Relaxed crystal structures

RbCuZrS3 (Cmcm), no spin, relaxed in r2SCAN:
{"group": "Cmcm", "cell": {"a": 3.768, "b": 14.746, "c": 9.828}, "sites": [["Rb", "4c", 0, 0.2571, 0.25], ["Cu", "4c", 0, 0.5343, 0.25], ["Zr", "4a", 0, 0, 0], ["S", "4c", 0, 0.9416, 0.25], ["S", "8f", 0, 0.3842, 0.5531]]}

CsCuZrSe3 (Cmcm), relaxed in r2SCAN:
{"group": "Cmcm", "cell": {"a": 3.93, "b": 16.101, "c": 10.261}, "sites": [["Cs", "4c", 0, 0.2556, 0.25], ["Cu", "4c", 0, 0.5328, 0.25], ["Zr", "4a", 0, 0, 0], ["Se", "4c", 0, 0.9424, 0.25], ["Se", "8f", 0, 0.3875, 0.5519]]}

CsCuHfSe3 (Cmcm), relaxed in r2SCAN:
{"group": "Cmcm", "cell": {"a": 3.899, "b": 16.105, "c": 10.191}, "sites": [["Cs", "4c", 0, 0.2547, 0.25], ["Cu", "4c", 0, 0.5334, 0.25], ["Hf", "4a", 0, 0, 0], ["Se", "4c", 0, 0.9427, 0.25], ["Se", "8f", 0, 0.3884, 0.5495]]}
